Relaxed structures from a DFT study of C2H2 adsorbed on W(110)

They can include metastable forms and reference structures, such as a clean host or a free molecule. Learned potentials proposed many of the starting structures, and made any amorphous part.

A slab (C2H2W64), relaxed in rev-vdW-DF2 with the first 32 atoms held:
68
Lattice="10.9878 0 0 -3.6626 10.3594 0 0 0 22.5" pbc="T T F"
W 0 0 6
W 2.747 0 6
W 5.494 0 6
W 8.241 0 6
W -0.916 2.59 6
W 1.831 2.59 6
W 4.578 2.59 6
W 7.325 2.59 6
W -1.831 5.18 6
W 0.916 5.18 6
W 3.663 5.18 6
W 6.41 5.18 6
W -2.747 7.769 6
W 0 7.769 6
W 2.747 7.769 6
W 5.494 7.769 6
W 0.916 1.295 8.243
W 3.663 1.295 8.243
W 6.41 1.295 8.243
W 9.156 1.295 8.243
W 0 3.885 8.243
W 2.747 3.885 8.243
W 5.494 3.885 8.243
W 8.241 3.885 8.243
W -0.916 6.475 8.243
W 1.831 6.475 8.243
W 4.578 6.475 8.243
W 7.325 6.475 8.243
W -1.831 9.064 8.243
W 0.916 9.064 8.243
W 3.663 9.064 8.243
W 6.41 9.064 8.243
W 2.747 0 10.484
W 5.493 0.001 10.491
W 8.241 0 10.493
W 1.821 2.592 10.499
W 4.577 2.591 10.482
W 7.324 2.591 10.491
W 10.063 2.577 10.471
W -1.826 5.171 10.499
W 0.916 5.18 10.51
W 3.657 5.188 10.499
W 6.41 5.18 10.484
W -2.745 7.768 10.482
W 0.01 7.767 10.499
W 2.756 7.782 10.471
W 5.496 7.769 10.491
W -3.661 10.358 10.491
W 3.658 1.299 12.649
W 9.171 1.315 12.646
W 5.488 3.888 12.65
W 7.331 6.472 12.65
W 3.649 9.045 12.646
W -1.826 9.059 12.649
W 0.924 1.283 12.653
W 6.414 1.292 12.655
W -0.015 3.862 12.722
W 2.766 3.872 12.692
W 8.227 3.889 12.654
W -0.934 6.487 12.693
W 1.847 6.498 12.721
W 4.592 6.47 12.654
W 0.907 9.076 12.653
W 6.405 9.067 12.655
C 1.505 4.765 14.194
C 0.327 5.594 14.194
H 1.917 4.475 15.175
H -0.084 5.885 15.176
